Relaxed structures: Pnma SrSnO3(001) on F-43m GaAs(110)

1 cell of SrSnO3(001) on 2 of GaAs(110), with [100] along [001]; the film is strained by −1.1% and −1.2% in the plane and +1.0% along its normal. The learned potential PET-MAD placed the film on the substrate, for up to three pairs of terminations. DFT then relaxed up to 6 Å on each side of the interface, with the rest of the substrate held and the rest of the film rigid, and the same atoms of each slab alone.

The interface (24 As, 24 Ga, 42 O, 14 Sn and 14 Sr atoms), relaxed in r2SCAN+rVV10:
118
Lattice="0 5.6497 0 -7.9899 0 0 0 0 57.6" pbc="T T F"
As -4.003 1.229 7.115
As -0.008 1.229 7.115
Ga -6 2.421 7.784
Ga -2.005 2.421 7.784
Ga -3.996 0.015 9.269
Ga -0.001 0.015 9.269
As -5.995 4.246 9.369
As -2 4.246 9.369
As -3.996 1.387 11.335
As -0.001 1.387 11.335
Ga -5.992 2.811 11.366
Ga -1.998 2.811 11.366
Ga -3.995 0 13.348
Ga 0 0 13.348
As -5.992 4.237 13.348
As -1.998 4.237 13.348
As -3.995 1.412 15.345
As 0 1.412 15.345
Ga -5.992 2.825 15.345
Ga -1.998 2.825 15.345
Ga -3.995 0 17.343
Ga 0 0 17.343
As -5.992 4.237 17.343
As -1.998 4.237 17.343
As -3.995 1.412 19.34
As 0 1.412 19.34
Ga -5.992 2.825 19.34
Ga -1.998 2.825 19.34
Ga -3.995 0 21.338
Ga 0 0 21.338
As -5.992 4.237 21.338
As -1.998 4.237 21.338
As -3.995 1.412 23.335
As 0 1.412 23.335
Ga -5.992 2.825 23.335
Ga -1.998 2.825 23.335
As -5.992 4.234 25.331
As -1.997 4.243 25.332
Ga -7.986 5.649 25.331
Ga -3.998 5.649 25.331
As -3.995 1.438 27.313
As 0 1.438 27.312
Ga -1.997 2.841 27.338
Ga -5.992 2.862 27.361
Ga -3.936 5.571 29.203
Ga -0.057 5.572 29.202
As -1.997 4.083 29.423
As -5.992 4.195 29.395
O -3.863 0.859 30.909
O -0.126 0.859 30.909
Sr -5.989 2.068 31.721
Sr -1.994 2.18 32.061
Sn -7.985 5.056 32.291
Sn -3.993 5.056 32.292
O -5.989 5.262 32.34
O -1.994 4.854 32.581
O -7.748 3.232 33.134
O -4.23 3.231 33.135
O -7.943 0.519 33.96
O -4.034 0.518 33.961
O -1.994 2.351 34.641
Sn -3.984 2.273 34.984
Sn -0.003 2.273 34.983
Sr -5.989 5.017 35.031
Sr -1.994 5.241 35.142
O -5.989 2.313 35.34
O -3.781 3.872 36.269
O -0.207 3.87 36.271
O -3.701 1.072 36.641
O -0.287 1.068 36.637
O -5.989 5.202 37.501
Sr -5.99 2.173 37.925
Sr -1.992 2.44 37.887
Sn -7.986 5.132 37.906
Sn -3.992 5.131 37.906
O -1.994 5.064 38.309
O -7.698 3.546 39.174
O -4.284 3.541 39.171
O -7.699 0.722 39.524
O -4.279 0.717 39.527
O -1.994 2.246 40.388
Sn -7.987 2.307 40.793
Sn -3.991 2.306 40.794
Sr -5.99 4.999 40.774
Sr -1.99 5.264 40.812
O -5.988 2.372 41.196
O -3.702 3.898 42.056
O -0.282 3.895 42.059
O -3.701 1.072 42.415
O -0.287 1.068 42.411
O -5.989 5.202 43.275
Sr -5.99 2.173 43.699
Sr -1.992 2.44 43.661
Sn -7.986 5.132 43.68
Sn -3.992 5.131 43.679
O -1.994 5.064 44.083
O -7.698 3.546 44.947
O -4.284 3.541 44.944
O -7.699 0.722 45.297
O -4.279 0.717 45.301
O -1.994 2.209 46.162
Sr -5.99 5.02 46.549
Sr -1.994 5.313 46.511
Sn -7.988 2.309 46.582
Sn -3.989 2.308 46.581
O -5.989 2.406 47.001
O -3.739 4.026 47.643
O -0.253 4.023 47.646
O -3.742 1.132 48.289
O -0.244 1.13 48.287
O -5.987 5.431 49.278
Sn -3.93 5.032 49.372
Sn -0.052 5.031 49.372
Sr -5.985 2.309 49.524
Sr -1.991 2.329 49.784
O -1.992 5.46 49.953
O -7.906 3.426 50.469
O -4.065 3.427 50.468

The strained slab of Pnma SrSnO3(001) alone (42 O, 14 Sn and 14 Sr atoms), relaxed in r2SCAN+rVV10:
70
Lattice="0 5.6497 0 -7.9899 0 0 0 0 33.6" pbc="T T F"
O -3.906 1.206 7.125
O -0.079 1.206 7.124
O -5.988 4.87 7.656
Sr -5.988 2.314 7.77
Sr -1.993 2.338 8.058
Sn -7.93 5.262 8.226
Sn -4.047 5.262 8.226
O -1.993 4.876 8.329
O -7.732 3.51 9.297
O -4.245 3.51 9.298
O -7.741 0.616 9.951
O -4.236 0.616 9.952
O -1.994 2.241 10.588
Sn -7.984 2.334 11.004
Sn -3.994 2.335 11.005
Sr -1.993 5.274 11.046
Sr -5.989 4.98 11.079
O -5.989 2.436 11.428
O -3.704 3.919 12.287
O -0.284 3.916 12.29
O -0.287 1.11 12.648
O -3.702 1.113 12.652
O -5.99 5.243 13.512
Sr -5.991 2.214 13.935
Sr -1.992 2.481 13.898
Sn -7.987 5.173 13.917
Sn -3.992 5.172 13.916
O -1.995 5.105 14.32
O -7.698 3.587 15.184
O -4.284 3.583 15.181
O -7.7 0.763 15.535
O -4.279 0.758 15.538
O -1.995 2.288 16.399
Sn -7.987 2.348 16.803
Sn -3.992 2.347 16.804
Sr -5.991 5.04 16.784
Sr -1.991 5.306 16.822
O -5.989 2.413 17.207
O -3.703 3.94 18.067
O -0.282 3.937 18.07
O -3.702 1.113 18.425
O -0.287 1.11 18.421
O -5.99 5.243 19.285
Sr -5.991 2.214 19.709
Sr -1.992 2.481 19.671
Sn -7.987 5.173 19.691
Sn -3.992 5.172 19.69
O -1.995 5.105 20.093
O -7.698 3.587 20.958
O -4.284 3.583 20.955
O -7.7 0.763 21.308
O -4.279 0.758 21.311
O -1.995 2.251 22.173
Sr -1.994 5.354 22.521
Sn -3.99 2.349 22.592
Sn -7.989 2.35 22.592
Sr -5.991 5.061 22.56
O -5.989 2.448 23.011
O -3.74 4.067 23.654
O -0.253 4.064 23.657
O -3.743 1.173 24.3
O -0.244 1.171 24.297
O -5.988 5.472 25.289
Sn -3.931 5.073 25.382
Sn -0.053 5.073 25.383
Sr -5.986 2.35 25.535
Sr -1.991 2.37 25.794
O -1.992 5.501 25.964
O -7.906 3.467 26.479
O -4.065 3.468 26.479

The interface (24 As, 24 Ga, 42 O, 14 Sn and 14 Sr atoms), relaxed in r2SCAN+rVV10:
118
Lattice="0 5.6497 0 -7.9899 0 0 0 0 57.6" pbc="T T F"
As -4.003 1.229 7.113
As -0.008 1.229 7.113
Ga -6 2.421 7.782
Ga -2.005 2.421 7.782
Ga -3.996 0.015 9.266
Ga -0.001 0.015 9.266
As -5.995 4.246 9.366
As -2 4.246 9.366
As -3.996 1.387 11.332
As -0.001 1.387 11.332
Ga -5.992 2.811 11.364
Ga -1.998 2.811 11.364
Ga -3.995 0 13.345
Ga 0 0 13.345
As -5.992 4.237 13.345
As -1.998 4.237 13.345
As -3.995 1.412 15.343
As 0 1.412 15.343
Ga -5.992 2.825 15.343
Ga -1.998 2.825 15.343
Ga -3.995 0 17.34
Ga 0 0 17.34
As -5.992 4.237 17.34
As -1.998 4.237 17.34
As -3.995 1.412 19.338
As 0 1.412 19.338
Ga -5.992 2.825 19.338
Ga -1.998 2.825 19.338
Ga -3.995 0 21.335
Ga 0 0 21.335
As -5.992 4.237 21.335
As -1.998 4.237 21.335
As -3.995 1.412 23.333
As 0 1.412 23.333
Ga -5.992 2.825 23.333
Ga -1.998 2.825 23.333
As -5.979 4.226 25.329
As -2.017 4.253 25.328
Ga -7.987 5.617 25.293
Ga -4.005 0.024 25.357
As -0.015 1.431 27.229
Ga -5.998 2.812 27.334
Ga -1.994 2.824 27.301
As -3.981 1.421 27.394
Ga -0.282 0.069 29.188
As -6.071 4.429 29.17
Ga -3.843 5.536 29.322
As -1.983 3.986 29.441
O -0.843 1.141 30.609
O -6.032 3.487 30.693
O -3.653 0.417 31.168
Sn -6.091 0.066 31.98
Sn -1.841 0.067 32.018
Sr -4.05 2.806 31.98
Sr -7.906 2.846 32.06
O -0.018 5.239 32.695
O -2.471 4.219 33.252
O -5.489 4.323 33.395
O -2.186 1.455 33.476
O -5.731 1.486 33.577
O -7.959 2.894 34.542
Sr -3.96 0.1 34.87
Sn -5.93 3.012 34.902
Sn -1.967 3.001 34.872
Sr -7.914 0.314 35.022
O -3.932 2.926 35.332
O -1.689 4.587 36.14
O -6.223 4.557 36.197
O -6.236 1.746 36.512
O -1.661 1.75 36.516
O -3.948 0.231 37.376
Sn -5.946 0.16 37.781
Sn -1.951 0.159 37.781
Sr -3.95 2.851 37.8
Sr -7.941 3.118 37.762
O -7.944 0.092 38.184
O -5.657 4.224 39.049
O -2.243 4.219 39.046
O -5.659 1.4 39.399
O -2.238 1.395 39.402
O -7.944 2.924 40.263
Sr -3.949 0.027 40.649
Sr -7.94 0.293 40.687
Sn -5.946 2.985 40.668
Sn -1.951 2.984 40.669
O -3.948 3.05 41.071
O -6.231 4.573 41.934
O -1.662 4.576 41.931
O -6.236 1.746 42.286
O -1.661 1.75 42.29
O -3.948 0.231 43.15
Sr -7.941 3.118 43.536
Sn -5.946 0.16 43.555
Sn -1.951 0.159 43.554
Sr -3.95 2.851 43.574
O -7.944 0.092 43.958
O -5.657 4.224 44.822
O -2.243 4.219 44.819
O -5.659 1.4 45.173
O -2.238 1.395 45.176
O -7.954 3.03 46.01
Sr -3.942 0.038 46.429
Sr -7.906 0.216 46.407
Sn -5.955 2.996 46.447
Sn -1.942 2.963 46.459
O -3.949 2.978 46.866
O -1.753 4.678 47.508
O -6.447 1.621 47.791
O -6.122 4.447 47.98
O -1.671 1.79 48.253
O -3.942 0.262 49.042
Sn -5.972 0.435 49.3
Sn -1.885 5.647 49.256
Sr -3.929 3 49.382
Sr -7.881 3.064 49.618
O -7.89 0.02 49.78
O -2.075 4.08 50.4
O -5.821 1.991 50.495

The strained slab of Pnma SrSnO3(001) alone (42 O, 14 Sn and 14 Sr atoms), relaxed in r2SCAN+rVV10:
70
Lattice="0 5.6497 0 -7.9899 0 0 0 0 33.6" pbc="T T F"
O -6.063 3.986 7.002
O -1.845 1.903 7.061
O -4.002 0.294 7.71
Sr -4.01 2.922 7.861
Sr -7.969 2.973 8.081
Sn -2.017 0.331 8.189
Sn -5.926 5.558 8.16
O -7.957 0.083 8.394
O -2.231 4.196 9.214
O -5.791 1.582 9.444
O -5.522 4.438 9.736
O -2.139 1.308 9.931
O -7.954 3.007 10.608
Sr -7.943 0.27 11.018
Sn -5.953 2.99 11.018
Sn -1.968 3.01 10.995
Sr -3.966 0.135 11.051
O -3.954 2.924 11.423
O -1.724 4.603 12.237
O -6.267 4.531 12.363
O -6.245 1.753 12.632
O -1.67 1.756 12.636
O -3.957 0.237 13.496
Sn -5.955 0.167 13.901
Sn -1.96 0.165 13.901
Sr -3.959 2.857 13.92
Sr -7.95 3.125 13.882
O -7.953 0.099 14.304
O -5.666 4.23 15.169
O -2.252 4.226 15.165
O -5.668 1.406 15.519
O -2.247 1.402 15.522
O -7.953 2.931 16.383
Sr -3.958 0.034 16.768
Sr -7.949 0.299 16.806
Sn -5.955 2.992 16.788
Sn -1.96 2.991 16.788
O -3.957 3.056 17.191
O -6.24 4.58 18.054
O -1.671 4.583 18.051
O -6.245 1.753 18.405
O -1.67 1.756 18.409
O -3.957 0.237 19.269
Sn -5.955 0.167 19.675
Sn -1.96 0.165 19.674
Sr -3.959 2.857 19.693
Sr -7.95 3.125 19.655
O -7.953 0.099 20.078
O -5.666 4.23 20.942
O -2.252 4.226 20.939
O -5.668 1.406 21.292
O -2.247 1.402 21.296
O -7.963 3.037 22.13
Sr -3.951 0.044 22.549
Sr -7.915 0.223 22.527
Sn -5.964 3.003 22.567
Sn -1.951 2.969 22.579
O -3.958 2.984 22.986
O -1.762 4.685 23.628
O -6.456 1.628 23.91
O -6.13 4.453 24.099
O -1.68 1.796 24.372
O -3.951 0.268 25.162
Sn -1.894 0.004 25.376
Sn -5.981 0.442 25.42
Sr -3.938 3.006 25.502
Sr -7.89 3.07 25.738
O -7.899 0.027 25.899
O -2.084 4.087 26.519
O -5.83 1.997 26.614
